Relaxed surfaces of Ti5N4 (I4/m)

Miller indices refer to the conventional cell with roughly a = 6.6 Å, c = 4.3 Å. A slab's termination, or an adsorbate's site, needn't be the most stable one. Unless it was free, the lattice is the bulk crystal's, which may come from another functional.

A (001) slab with H added as an adsorbate (HN32Ti40), relaxed in RPBE with the first 36 atoms held:
73
Lattice="-0.0004 9.5332 0 -9.5335 0 0 0 0 21.1327" pbc="T T F"
N -7.593 0.933 6.024
N -0.933 1.94 6.024
N -3.834 2.827 6.024
N -6.707 3.834 6.024
N -2.827 5.7 6.024
N -5.7 6.707 6.024
N -8.601 7.593 6.024
N -1.94 8.6 6.024
Ti 0 0 6.169
Ti -2.701 0.973 6.22
Ti -5.74 2.066 6.22
Ti -8.56 2.701 6.22
Ti -2.066 3.793 6.22
Ti -4.767 4.767 6.169
Ti -7.468 5.74 6.22
Ti -0.974 6.833 6.22
Ti -3.794 7.467 6.22
Ti -6.833 8.56 6.22
Ti -4.767 0 8.224
N -2.859 0.955 8.245
N -5.721 1.907 8.245
N -8.579 2.859 8.245
N -1.907 3.812 8.245
Ti 0 4.767 8.224
N -7.626 5.721 8.245
N -0.955 6.674 8.245
N -3.813 7.626 8.245
N -6.674 8.579 8.245
Ti -7.545 0.961 8.268
Ti -0.961 1.989 8.268
Ti -3.806 2.778 8.268
Ti -6.756 3.806 8.268
Ti -2.778 5.728 8.268
Ti -5.728 6.755 8.268
Ti -8.573 7.544 8.268
Ti -1.989 8.572 8.268
Ti 0 0 10.403
N -7.624 0.953 10.387
Ti -2.776 0.962 10.366
N -0.953 1.91 10.387
Ti -5.728 1.986 10.364
Ti -8.571 2.775 10.366
N -3.812 2.859 10.387
N -6.675 3.811 10.387
Ti -1.986 3.806 10.364
Ti -4.767 4.767 10.382
Ti -7.548 5.728 10.364
N -2.859 5.722 10.387
N -5.722 6.674 10.387
Ti -0.963 6.758 10.366
Ti -3.806 7.547 10.364
N -8.581 7.623 10.387
Ti -6.758 8.571 10.366
N -1.91 8.58 10.387
Ti -7.464 0.971 12.413
Ti -0.971 2.069 12.413
Ti -3.787 2.703 12.412
Ti -6.831 3.786 12.412
H -4.767 4.767 12.418
Ti -2.703 5.747 12.413
Ti -5.747 6.83 12.412
Ti -8.563 7.464 12.413
Ti -2.07 8.562 12.413
Ti -4.767 0 12.472
Ti 0 4.767 12.472
N -2.827 0.932 12.612
N -5.701 1.936 12.611
N -8.601 2.827 12.612
N -1.936 3.833 12.611
N -7.597 5.701 12.611
N -0.933 6.707 12.612
N -3.833 7.597 12.611
N -6.707 8.601 12.612
